Relaxed crystal structures

YNiP (P63/mmc), relaxed in PBE:
{"group": "P6_3/mmc", "cell": {"a": 3.898, "c": 15.523}, "sites": [["Y", "2a", 0, 0, 0], ["Y", "2b", 0, 0, 0.25], ["Ni", "4f", "1/3", "2/3", 0.1281], ["P", "4f", "1/3", "2/3", 0.6231]]}

YNiP (Pnma), relaxed in PBE:
{"group": "Pnma", "cell": {"a": 6.731, "b": 3.939, "c": 7.334}, "sites": [["Y", "4c", 0.0109, 0.25, 0.6921], ["Ni", "4c", 0.1514, 0.25, 0.0617], ["P", "4c", 0.7784, 0.25, 0.1059]]}

NiSi3P4 (I-42m), relaxed in PBE:
{"group": "I-42m", "cell": {"a": 5.209, "c": 10.438}, "sites": [["Ni", "2a", 0, 0, 0], ["Si", "2b", 0, 0, 0.5], ["Si", "4d", 0, 0.5, 0.25], ["P", "8i", 0.2415, 0.2415, 0.1185]]}

NiGeP2 (Immm), relaxed in PBE:
{"group": "Immm", "cell": {"a": 8.331, "b": 7.881, "c": 7.795}, "sites": [["Ni", "8k", 0.25, 0.25, 0.25], ["Ge", "8l", 0, 0.3415, 0.1564], ["P", "8m", 0.1406, 0, 0.3492], ["P", "8n", 0.3575, 0.1447, 0]]}

NiGeP2 (P-1), relaxed in PBE:
{"group": "P-1", "cell": {"a": 6.903, "b": 6.934, "c": 6.964, "alpha": 109.17, "beta": 108.93, "gamma": 110.57}, "sites": [["Ni", "1h", 0.5, 0.5, 0.5], ["Ni", "1d", 0.5, 0, 0], ["Ni", "1c", 0, 0.5, 0], ["Ni", "1b", 0, 0, 0.5], ["Ge", "2i", 0.4949, 0.1442, 0.3528], ["P", "2i", 0.1873, 0.8395, 0.342], ["Ge", "2i", 0.3524, 0.4916, 0.1442], ["P", "2i", 0.3441, 0.1862, 0.8464], ["P", "2i", 0.151, 0.3573, 0.4961], ["P", "2i", 0.8551, 0.3521, 0.2069]]}

NiSi3P4 (P-43m), relaxed in PBE:
{"group": "P-43m", "cell": {"a": 5.213}, "sites": [["Ni", "1a", 0, 0, 0], ["Si", "3c", 0, 0.5, 0.5], ["P", "4e", 0.2376, 0.2376, 0.2376]]}

NiSi3P4 (Fmm2), relaxed in PBE:
{"group": "Fmm2", "cell": {"a": 14.762, "b": 7.379, "c": 10.413}, "sites": [["Ni", "8d", 0.1296, 0, 0], ["Si", "8d", 0.3746, 0, -0.0061], ["Si", "8c", 0, 0.2235, 0.2479], ["Si", "8b", 0.25, 0.25, 0.2495], ["P", "4a", 0, 0, 0.1036], ["P", "4a", 0, 0, 0.6275], ["P", "8d", 0.249, 0, 0.1187], ["P", "16e", 0.1247, 0.2377, 0.88]]}

NiSi3P4 (Pmn21), relaxed in PBE:
{"group": "Pmn2_1", "cell": {"a": 7.311, "b": 6.351, "c": 6.094}, "sites": [["Ni", "2a", 0, 0.838, 0], ["Si", "2a", 0, 0.176, 0.4922], ["Si", "4b", 0.2515, 0.3365, -0.0068], ["P", "2a", 0, 0.8415, 0.3553], ["P", "2a", 0, 0.1572, 0.8703], ["P", "4b", 0.2616, 0.3254, 0.371]]}

MoNiP2 (P63/mmc), relaxed in PBE:
{"group": "P6_3/mmc", "cell": {"a": 3.349, "c": 11.178}, "sites": [["Ni", "2a", 0, 0, 0], ["Mo", "2b", 0, 0, 0.25], ["P", "4f", "1/3", "2/3", 0.1125]]}
